Relaxed structures from a DFT study of the aqueous cleavage of the Ge-O bond of Ge(OH)2F-OSiH3 (a cluster model of SiGe's oxide) by H2O2 (keeping its O-O bond); 3 further explicit waters

They can include metastable forms and fragments. Learned potentials proposed many of the starting structures.

The reactants' complex (1 F, 1 Ge, 13 H, 8 O and 1 Si atoms, singlet), relaxed in B3LYP-D4 in a continuum of water:
24
pbc="F F F"
O 1.356 -0.736 0.722
Ge 1.43 -0.009 -0.878
O 0.45 1.428 -1.129
F 3.106 0.409 -1.212
O 1.058 -1.228 -2.068
Si -0.219 -2.017 -2.769
O -2.369 0.775 0.465
O -2.283 0.73 -0.973
O -1.29 -1.563 1.175
O -0.274 2.549 1.136
O 1.485 1.053 2.735
H 1.456 -0.08 1.466
H 0.295 1.942 -0.273
H -1.046 -1.061 -3.542
H -1.051 -2.665 -1.727
H 0.358 -3.039 -3.67
H -1.089 2.002 1.081
H -1.352 1.006 -1.147
H -2.013 -0.123 0.738
H 2.351 1.456 2.908
H 0.292 2.093 1.796
H -1.501 -2.256 0.53
H 1.186 0.712 3.593
H -0.334 -1.377 1.041

The products' complex (1 F, 1 Ge, 13 H, 8 O and 1 Si atoms, singlet), relaxed in B3LYP-D4 in a continuum of water:
24
pbc="F F F"
O -0.808 -1.674 -0.011
Ge -1.745 -0.165 -0.274
O -2.451 0.744 1.096
F -3.305 -1.074 -0.611
O 1.734 -2.147 0.607
Si 2.17 -2.159 2.207
O -1.933 0.513 -1.976
O -0.785 1.145 -2.571
O -0.086 0.823 0.113
O 2.132 0.055 -0.974
O -0.605 3.287 -0.785
H -1.363 -2.459 -0.15
H -3.389 0.517 1.194
H 1.83 -0.871 2.862
H 1.488 -3.259 2.934
H 3.636 -2.366 2.237
H 0.771 -2.007 0.395
H -0.781 2.039 -2.158
H -1.396 3.726 -0.433
H 0.761 0.529 -0.373
H 2.049 -0.167 -1.914
H 2.195 -0.809 -0.503
H 0.071 3.98 -0.853
H -0.192 1.798 -0.057

An intermediate (1 F, 1 Ge, 13 H, 8 O and 1 Si atoms, singlet), relaxed in B3LYP-D4 in a continuum of water:
24
pbc="F F F"
O -1.026 -1.241 0.517
Ge 0.877 -1.214 -0.015
O 0.306 -1.799 -1.615
F 2.647 -1.279 -0.536
O 0.944 0.564 0.243
Si 2.289 1.526 0.434
O -1.886 -0.612 -2.707
O -2.505 -0.224 -1.463
O 1.153 -2.277 1.393
O -1.472 0.189 2.657
O -1.263 1.983 -0.737
H -1.222 -0.7 1.348
H 1.056 -1.913 -2.221
H 3.014 1.702 -0.846
H 3.201 0.964 1.456
H 1.776 2.84 0.888
H -1.056 -1.064 -2.399
H -2.123 0.69 -1.293
H 2.097 -2.49 1.466
H -0.481 1.507 -0.376
H -2.369 0.093 3.016
H -1.394 1.131 2.435
H -1.649 -0.916 -0.195
H -0.913 2.54 -1.45

An intermediate (1 F, 1 Ge, 13 H, 8 O and 1 Si atoms, singlet), relaxed in B3LYP-D4 in a continuum of water:
24
pbc="F F F"
O 0.402 -1.774 0.03
Ge 0.893 -0.04 -0.104
O -0.015 1.141 -1.127
F 2.008 -0.455 -1.539
O 2.276 0.575 0.851
Si 3.855 0.827 0.442
O -0.305 0.256 1.373
O -0.302 1.644 1.766
O -2.192 -2.62 0.054
O -2.743 -0.253 0.863
O -2.725 1.311 -1.162
H 0.913 -2.301 -0.606
H 0.401 1.207 -2.001
H 4.559 -0.446 0.149
H 3.982 1.735 -0.724
H 4.491 1.465 1.62
H -1.772 -0.04 1.149
H 0.327 1.645 2.509
H -3.067 0.93 -1.986
H -2.478 -2.823 -0.851
H -1.737 1.283 -1.244
H -2.67 -1.217 0.518
H -2.871 0.345 0.036
H -1.229 -2.396 -0.016

An intermediate (1 F, 1 Ge, 13 H, 8 O and 1 Si atoms, singlet), relaxed in B3LYP-D4 in a continuum of water:
24
pbc="F F F"
O 0.154 -2.523 -1.73
Ge -0.023 -1.525 -0.261
O 1.419 -0.908 0.606
F -0.189 -2.919 0.882
O 0.134 0.029 -1.584
Si 0.475 0.01 -3.237
O -2.088 -0.907 1.43
O -1.66 -0.781 0.056
O -0.262 2.213 -0.379
O -0.999 1.457 2.135
O 1.132 0.162 3.14
H 0.135 -3.469 -1.515
H 1.825 -0.168 0.124
H 1.77 -0.664 -3.461
H -0.614 -0.665 -3.971
H 0.556 1.435 -3.63
H -0.196 1.105 2.606
H -0.99 2.72 -0.772
H -0.558 1.994 0.544
H 1.305 -0.279 2.275
H -1.416 2.092 2.737
H -0.047 0.947 -1.118
H 1.937 0.667 3.333
H -1.801 -0.024 1.791

A reactant or product on its own (1 F, 1 Ge, 3 H and 4 O atoms, singlet), relaxed in B3LYP-D4 in a continuum of water:
9
pbc="F F F"
O -1.662 0.213 -1.281
O -1.379 -0.155 0.095
Ge 0.415 -0.259 0.256
O 0.838 -0.682 1.901
O 1.283 1.217 -0.114
F 0.905 -1.521 -0.867
H -1.941 1.143 -1.186
H 0.462 -1.53 2.192
H 1.08 1.573 -0.996
